Relaxed structures from a DFT study of SiH2Cl adsorbed on Ni-terminated δ-Ni2Si(100) (axes b < a < c)

They can include metastable forms and reference structures, such as a clean host or a free molecule. Learned potentials proposed many of the starting structures, and made any amorphous part.

A slab (ClH2Ni48Si25), relaxed in rev-vdW-DF2 with the first 32 atoms held:
76
Lattice="10.2355 0 0 -0.551 10.2207 0 0 0 22.5" pbc="T T F"
Ni 0.311 1.679 6
Ni 7.85 4.234 6
Ni 5.154 6.789 6
Ni 2.457 9.344 6
Ni 4.737 0.949 6.646
Ni 2.041 3.504 6.646
Ni 9.58 6.059 6.646
Ni 6.883 8.614 6.646
Si 9.008 0.055 6.872
Si 6.311 2.61 6.872
Si 3.615 5.165 6.872
Si 0.918 7.72 6.872
Si 2.542 1.332 7.232
Si -0.155 3.887 7.232
Si 7.384 6.443 7.232
Si 4.687 8.998 7.232
Ni 8.507 2.226 7.459
Ni 5.81 4.782 7.459
Ni 3.114 7.337 7.459
Ni 0.417 9.892 7.459
Ni 6.777 0.401 8.104
Ni 4.081 2.956 8.104
Ni 1.384 5.511 8.104
Ni 8.923 8.067 8.104
Ni 0.762 2.154 8.508
Ni 8.3 4.709 8.508
Ni 5.604 7.264 8.508
Ni 2.907 9.819 8.508
Ni 9.268 0.329 9.154
Ni 6.571 2.884 9.154
Ni 3.874 5.439 9.154
Ni 1.178 7.994 9.154
Si 4.998 1.224 9.349
Si 2.305 3.772 9.343
Si 9.838 6.332 9.328
Si 7.136 8.893 9.343
Si 8.733 2.461 9.787
Si 6.032 5.021 9.787
Si 3.345 7.575 9.78
Si 0.643 10.136 9.78
Ni 2.777 1.582 9.934
Ni 0.08 4.137 9.918
Ni 7.621 6.69 9.918
Ni 4.924 9.246 9.934
Ni 7.198 0.847 10.544
Ni 4.503 3.4 10.544
Ni 1.825 5.927 10.567
Ni 9.315 8.529 10.566
Ni 0.352 1.712 11.046
Ni 7.864 4.248 11.041
Ni 5.184 6.832 11.046
Ni 2.502 9.392 11.037
Ni 4.723 0.934 11.579
Ni 2.028 3.499 11.585
Ni 9.523 5.999 11.576
Ni 6.878 8.601 11.585
Si 0.898 7.699 11.916
Ni 8.481 2.19 12.236
Si -0.153 3.818 12.22
Ni 5.775 4.754 12.236
Si 7.315 6.441 12.22
Ni 3.1 7.313 12.238
Ni 0.394 9.877 12.238
Si 2.531 1.322 12.262
Si 6.249 2.544 12.289
Si 3.549 5.091 12.293
Si 4.678 8.986 12.262
Si 8.386 10.205 12.293
Ni 6.736 0.369 12.912
Ni 4.051 2.913 12.912
Ni 1.322 5.503 12.964
Ni 8.918 8.004 12.964
Si 9.712 6.198 13.989
H 1.05 6.032 14.486
H 9.461 7.761 14.486
Cl 8.653 5.081 15.377

A slab (ClH2Ni48Si25), relaxed in rev-vdW-DF2 with the first 32 atoms held:
76
Lattice="10.2355 0 0 -0.551 10.2207 0 0 0 22.5" pbc="T T F"
Ni 0.311 1.679 6
Ni 7.85 4.234 6
Ni 5.154 6.789 6
Ni 2.457 9.344 6
Ni 4.737 0.949 6.646
Ni 2.041 3.504 6.646
Ni 9.58 6.059 6.646
Ni 6.883 8.614 6.646
Si 9.008 0.055 6.872
Si 6.311 2.61 6.872
Si 3.615 5.165 6.872
Si 0.918 7.72 6.872
Si 2.542 1.332 7.232
Si -0.155 3.887 7.232
Si 7.384 6.443 7.232
Si 4.687 8.998 7.232
Ni 8.507 2.226 7.459
Ni 5.81 4.782 7.459
Ni 3.114 7.337 7.459
Ni 0.417 9.892 7.459
Ni 6.777 0.401 8.104
Ni 4.081 2.956 8.104
Ni 1.384 5.511 8.104
Ni 8.923 8.067 8.104
Ni 0.762 2.154 8.508
Ni 8.3 4.709 8.508
Ni 5.604 7.264 8.508
Ni 2.907 9.819 8.508
Ni 9.268 0.329 9.154
Ni 6.571 2.884 9.154
Ni 3.874 5.439 9.154
Ni 1.178 7.994 9.154
Si 5 1.217 9.34
Si 2.301 3.776 9.324
Si 9.834 6.338 9.338
Si 7.144 8.888 9.345
Si 8.732 2.466 9.785
Si 6.04 5.022 9.777
Si 3.338 7.581 9.783
Si 0.643 10.128 9.788
Ni 2.774 1.581 9.92
Ni 0.087 4.135 9.913
Ni 7.62 6.692 9.93
Ni 4.924 9.247 9.927
Ni 7.203 0.844 10.54
Ni 9.343 8.514 10.542
Ni 4.518 3.369 10.575
Ni 1.78 5.968 10.568
Ni 0.332 1.701 11.046
Ni 7.889 4.279 11.038
Ni 5.195 6.841 11.038
Ni 2.498 9.381 11.042
Ni 4.716 0.938 11.58
Ni 2.01 3.453 11.571
Ni 9.579 6.05 11.576
Ni 6.87 8.599 11.573
Si 3.595 5.154 11.95
Si 2.54 1.275 12.229
Ni 8.474 2.2 12.235
Si 6.244 2.531 12.237
Si 10.017 3.885 12.202
Ni 5.806 4.758 12.214
Ni 3.086 7.33 12.24
Ni 0.392 9.858 12.234
Si 7.379 6.434 12.258
Si 0.846 7.649 12.299
Si 4.678 8.988 12.259
Si 8.396 10.211 12.286
Ni 6.747 0.36 12.901
Ni 8.882 8.037 12.91
Ni 4.002 2.966 12.981
Ni 1.384 5.442 12.963
Si 2.047 3.606 14.041
H 1.67 5.173 14.521
H 1.185 2.697 14.844
Cl 3.919 3.484 15.226

A slab (ClH2Ni48Si25), relaxed in rev-vdW-DF2 with the first 32 atoms held:
76
Lattice="10.2355 0 0 -0.551 10.2207 0 0 0 22.5" pbc="T T F"
Ni 0.311 1.679 6
Ni 7.85 4.234 6
Ni 5.154 6.789 6
Ni 2.457 9.344 6
Ni 4.737 0.949 6.646
Ni 2.041 3.504 6.646
Ni 9.58 6.059 6.646
Ni 6.883 8.614 6.646
Si 9.008 0.055 6.872
Si 6.311 2.61 6.872
Si 3.615 5.165 6.872
Si 0.918 7.72 6.872
Si 2.542 1.332 7.232
Si -0.155 3.887 7.232
Si 7.384 6.443 7.232
Si 4.687 8.998 7.232
Ni 8.507 2.226 7.459
Ni 5.81 4.782 7.459
Ni 3.114 7.337 7.459
Ni 0.417 9.892 7.459
Ni 6.777 0.401 8.104
Ni 4.081 2.956 8.104
Ni 1.384 5.511 8.104
Ni 8.923 8.067 8.104
Ni 0.762 2.154 8.508
Ni 8.3 4.709 8.508
Ni 5.604 7.264 8.508
Ni 2.907 9.819 8.508
Ni 9.268 0.329 9.154
Ni 6.571 2.884 9.154
Ni 3.874 5.439 9.154
Ni 1.178 7.994 9.154
Si 9.825 6.318 9.245
Si 2.311 3.768 9.348
Si 7.133 8.898 9.348
Si 4.997 1.223 9.35
Si 8.735 2.461 9.795
Si 6.032 5.022 9.795
Si 3.358 7.575 9.778
Si 0.641 10.148 9.778
Ni 2.78 1.585 9.94
Ni 0.086 4.125 9.898
Ni 7.608 6.696 9.898
Ni 4.927 9.249 9.94
Ni 7.197 0.85 10.546
Ni 4.507 3.4 10.546
Ni 1.85 5.904 10.565
Ni 9.29 8.553 10.565
Ni 2.506 9.396 11.025
Ni 0.356 1.706 11.065
Ni 7.88 4.265 11.063
Ni 5.178 6.836 11.065
Ni 9.556 6.034 11.447
Ni 4.726 0.936 11.582
Ni 2.014 3.506 11.596
Ni 6.887 8.587 11.596
Si 0.91 7.712 11.749
Ni 8.489 2.192 12.236
Si -0.177 3.883 12.215
Ni 5.776 4.762 12.236
Si 7.381 6.421 12.216
Si 2.533 1.325 12.267
Si 6.252 2.547 12.282
Si 3.533 5.105 12.307
Ni 3.085 7.329 12.275
Si 4.681 8.989 12.267
Ni 0.411 9.863 12.274
Si 8.401 10.191 12.307
Ni 6.747 0.368 12.908
Ni 4.05 2.925 12.908
Ni 1.284 5.547 12.968
Ni 8.964 7.968 12.969
Si 0.551 7.332 14.122
H 0.785 5.714 14.492
H 9.159 7.479 14.492
Cl 1.466 8.298 15.705

A slab (ClH2Ni48Si25), relaxed in rev-vdW-DF2 with the first 32 atoms held:
76
Lattice="10.2355 0 0 -0.551 10.2207 0 0 0 22.5" pbc="T T F"
Ni 0.311 1.679 6
Ni 7.85 4.234 6
Ni 5.154 6.789 6
Ni 2.457 9.344 6
Ni 4.737 0.949 6.646
Ni 2.041 3.504 6.646
Ni 9.58 6.059 6.646
Ni 6.883 8.614 6.646
Si 9.008 0.055 6.872
Si 6.311 2.61 6.872
Si 3.615 5.165 6.872
Si 0.918 7.72 6.872
Si 2.542 1.332 7.232
Si -0.155 3.887 7.232
Si 7.384 6.443 7.232
Si 4.687 8.998 7.232
Ni 8.507 2.226 7.459
Ni 5.81 4.782 7.459
Ni 3.114 7.337 7.459
Ni 0.417 9.892 7.459
Ni 6.777 0.401 8.104
Ni 4.081 2.956 8.104
Ni 1.384 5.511 8.104
Ni 8.923 8.067 8.104
Ni 0.762 2.154 8.508
Ni 8.3 4.709 8.508
Ni 5.604 7.264 8.508
Ni 2.907 9.819 8.508
Ni 9.268 0.329 9.154
Ni 6.571 2.884 9.154
Ni 3.874 5.439 9.154
Ni 1.178 7.994 9.154
Si 2.297 3.761 9.293
Si 9.828 6.342 9.311
Si 5.002 1.208 9.368
Si 7.134 8.894 9.361
Si 3.355 7.594 9.739
Si 8.738 2.468 9.786
Si 6.054 5.023 9.772
Si 0.654 10.131 9.801
Ni 2.775 1.563 9.943
Ni 0.089 4.153 9.894
Ni 7.616 6.699 9.932
Ni 4.919 9.247 9.974
Ni 7.201 0.846 10.541
Ni 4.535 3.337 10.544
Ni 9.325 8.536 10.533
Ni 1.802 6.025 10.582
Ni 0.348 1.741 11.049
Ni 7.93 4.287 11.033
Ni 5.155 6.84 11.03
Ni 2.503 9.258 11.108
Ni 2.003 3.502 11.515
Ni 9.586 6.066 11.539
Ni 4.67 0.92 11.619
Ni 6.86 8.585 11.596
Si 3.592 5.117 11.845
Ni 8.469 2.207 12.226
Si 6.225 2.517 12.243
Si -0.186 3.883 12.221
Ni 5.836 4.764 12.162
Si 0.892 7.684 12.21
Ni 0.393 9.901 12.213
Si 2.527 1.37 12.292
Si 7.401 6.439 12.267
Si 4.656 8.954 12.325
Si 8.383 10.21 12.282
Ni 3.136 7.225 12.514
Ni 6.731 0.358 12.895
Ni 8.925 8.038 12.891
Ni 4.047 3.046 12.955
Ni 1.309 5.471 12.963
H 1.388 5.269 14.549
Si 2.869 6.06 14.451
Cl 4.067 4.273 14.976
H 2.892 6.728 15.788
